Relaxed structures: SrNiO3

Hydrostatic pressure was applied to SrNiO3. The atoms and the lattice relaxed at each pressure.

SrNiO3 (P63/mmc), unstable to distortion according to a learned potential, relaxed in rev-vdW-DF2 (Quantum ESPRESSO):
{"group": "P6_3/mmc", "cell": {"a": 5.367, "c": 4.774}, "sites": [["Ni", "2a", 0, 0, 0], ["O", "6h", 0.156, 0.3119, 0.25], ["Sr", "2d", "1/3", "2/3", 0.75]]}

SrNiO3 (P63/mmc), unstable to distortion according to a learned potential, relaxed in vdW-DF (SIESTA):
{"group": "P6_3/mmc", "cell": {"a": 5.499, "c": 4.888}, "sites": [["Ni", "2a", 0, 0, 0], ["O", "6h", 0.1551, 0.3102, 0.25], ["Sr", "2d", "1/3", "2/3", 0.75]]}

SrNiO3 (P63/mmc), at 3 GPa, relaxed in HSE06 (VASP):
{"group": "P6_3/mmc", "cell": {"a": 5.337, "c": 4.705}, "sites": [["Ni", "2a", 0, 0, 0], ["O", "6h", 0.1538, 0.3076, 0.25], ["Sr", "2d", "1/3", "2/3", 0.75]]}

SrNiO3 (P63/mmc), at 3 GPa, relaxed in PBEsol (VASP):
{"group": "P6_3/mmc", "cell": {"a": 5.286, "c": 4.712}, "sites": [["Ni", "2a", 0, 0, 0], ["O", "6h", 0.157, 0.3141, 0.25], ["Sr", "2d", "1/3", "2/3", 0.75]]}

SrNiO3 (P63/mmc), at 3 GPa, relaxed in r2SCAN (VASP):
{"group": "P6_3/mmc", "cell": {"a": 5.333, "c": 4.708}, "sites": [["Ni", "2a", 0, 0, 0], ["O", "6h", 0.1558, 0.3117, 0.25], ["Sr", "2d", "1/3", "2/3", 0.75]]}

SrNiO3 (P63/mmc), at 3 GPa, relaxed in rev-vdW-DF2 (Quantum ESPRESSO):
{"group": "P6_3/mmc", "cell": {"a": 5.314, "c": 4.737}, "sites": [["Ni", "2a", 0, 0, 0], ["O", "6h", 0.1575, 0.315, 0.25], ["Sr", "2d", "1/3", "2/3", 0.75]]}

SrNiO3 (P63/mmc), at 3 GPa, relaxed in r2SCAN+rVV10 (our DFT code):
{"group": "P6_3/mmc", "cell": {"a": 5.299, "c": 4.684}, "sites": [["Ni", "2a", 0, 0, 0], ["O", "6h", 0.1562, 0.3125, 0.25], ["Sr", "2d", "1/3", "2/3", 0.75]]}

SrNiO3 (P63/mmc), at 3 GPa, relaxed in vdW-DF (SIESTA):
{"group": "P6_3/mmc", "cell": {"a": 5.435, "c": 4.843}, "sites": [["Ni", "2a", 0, 0, 0], ["O", "6h", 0.1568, 0.3136, 0.25], ["Sr", "2d", "1/3", "2/3", 0.75]]}

SrNiO3 (P63/mmc), at 6 GPa, relaxed in HSE06 (VASP):
{"group": "P6_3/mmc", "cell": {"a": 5.289, "c": 4.675}, "sites": [["Ni", "2a", 0, 0, 0], ["O", "6h", 0.1551, 0.3102, 0.25], ["Sr", "2d", "1/3", "2/3", 0.75]]}

SrNiO3 (P63/mmc), at 6 GPa, relaxed in PBEsol (VASP):
{"group": "P6_3/mmc", "cell": {"a": 5.24, "c": 4.68}, "sites": [["Ni", "2a", 0, 0, 0], ["O", "6h", 0.1584, 0.3168, 0.25], ["Sr", "2d", "1/3", "2/3", 0.75]]}

SrNiO3 (P63/mmc), at 6 GPa, relaxed in r2SCAN (VASP):
{"group": "P6_3/mmc", "cell": {"a": 5.287, "c": 4.678}, "sites": [["Ni", "2a", 0, 0, 0], ["O", "6h", 0.1571, 0.3143, 0.25], ["Sr", "2d", "1/3", "2/3", 0.75]]}

SrNiO3 (P63/mmc), at 6 GPa, relaxed in rev-vdW-DF2 (Quantum ESPRESSO):
{"group": "P6_3/mmc", "cell": {"a": 5.267, "c": 4.704}, "sites": [["Ni", "2a", 0, 0, 0], ["O", "6h", 0.1588, 0.3176, 0.25], ["Sr", "2d", "1/3", "2/3", 0.75]]}

SrNiO3 (P63/mmc), at 6 GPa, relaxed in r2SCAN+rVV10 (our DFT code):
{"group": "P6_3/mmc", "cell": {"a": 5.255, "c": 4.655}, "sites": [["Ni", "2a", 0, 0, 0], ["O", "6h", 0.1575, 0.3149, 0.25], ["Sr", "2d", "1/3", "2/3", 0.75]]}

SrNiO3 (P63/mmc), at 6 GPa, relaxed in vdW-DF (SIESTA):
{"group": "P6_3/mmc", "cell": {"a": 5.383, "c": 4.807}, "sites": [["Ni", "2a", 0, 0, 0], ["O", "6h", 0.1582, 0.3164, 0.25], ["Sr", "2d", "1/3", "2/3", 0.75]]}

SrNiO3 (P63/mmc), at 9 GPa, relaxed in HSE06 (VASP):
{"group": "P6_3/mmc", "cell": {"a": 5.247, "c": 4.647}, "sites": [["Ni", "2a", 0, 0, 0], ["O", "6h", 0.1563, 0.3126, 0.25], ["Sr", "2d", "1/3", "2/3", 0.75]]}

SrNiO3 (P63/mmc), at 9 GPa, relaxed in PBEsol (VASP):
{"group": "P6_3/mmc", "cell": {"a": 5.2, "c": 4.65}, "sites": [["Ni", "2a", 0, 0, 0], ["O", "6h", 0.1596, 0.3192, 0.25], ["Sr", "2d", "1/3", "2/3", 0.75]]}

SrNiO3 (P63/mmc), at 9 GPa, relaxed in r2SCAN (VASP):
{"group": "P6_3/mmc", "cell": {"a": 5.247, "c": 4.65}, "sites": [["Ni", "2a", 0, 0, 0], ["O", "6h", 0.1583, 0.3166, 0.25], ["Sr", "2d", "1/3", "2/3", 0.75]]}

SrNiO3 (P63/mmc), at 9 GPa, relaxed in rev-vdW-DF2 (Quantum ESPRESSO):
{"group": "P6_3/mmc", "cell": {"a": 5.226, "c": 4.674}, "sites": [["Ni", "2a", 0, 0, 0], ["O", "6h", 0.16, 0.32, 0.25], ["Sr", "2d", "1/3", "2/3", 0.75]]}

SrNiO3 (P63/mmc), at 9 GPa, relaxed in r2SCAN+rVV10 (our DFT code):
{"group": "P6_3/mmc", "cell": {"a": 5.216, "c": 4.628}, "sites": [["Ni", "2a", 0, 0, 0], ["O", "6h", 0.1585, 0.3171, 0.25], ["Sr", "2d", "1/3", "2/3", 0.75]]}

SrNiO3 (P63/mmc), at 9 GPa, relaxed in vdW-DF (SIESTA):
{"group": "P6_3/mmc", "cell": {"a": 5.335, "c": 4.773}, "sites": [["Ni", "2a", 0, 0, 0], ["O", "6h", 0.1595, 0.3189, 0.25], ["Sr", "2d", "1/3", "2/3", 0.75]]}
